Relaxed surfaces of InLuF6 (R-3)

Miller indices refer to the conventional cell with roughly a = 5.6 Å, c = 14.6 Å. A slab's termination, or an adsorbate's site, needn't be the most stable one. Unless it was free, the lattice is the bulk crystal's, which may come from another functional.

A (01-12) slab with CO added as an adsorbate (CF12In2Lu2O), relaxed in r2SCAN with the first 9 atoms held:
18
Lattice="5.7251 0 0 0 5.8857 0 0 0 23.5036" pbc="T T F"
F 2.416 2.928 6.417
F 4.762 1.591 7.998
F 4.574 4.568 7.976
Lu 3.121 2.983 8.24
In 0.232 0.052 8.594
F 1.811 1.329 8.749
F 1.609 4.448 8.74
F 5.27 0.08 10.472
F 3.318 3.021 10.531
F 1.059 1.858 12.133
F 1.414 4.675 12.204
In 2.69 3.085 12.444
Lu 5.56 0.168 12.685
F 3.88 1.484 12.979
F 4.199 4.398 13.012
F 0.593 0.322 14.527
C 1.946 3.06 14.798
O 1.618 3.072 15.866
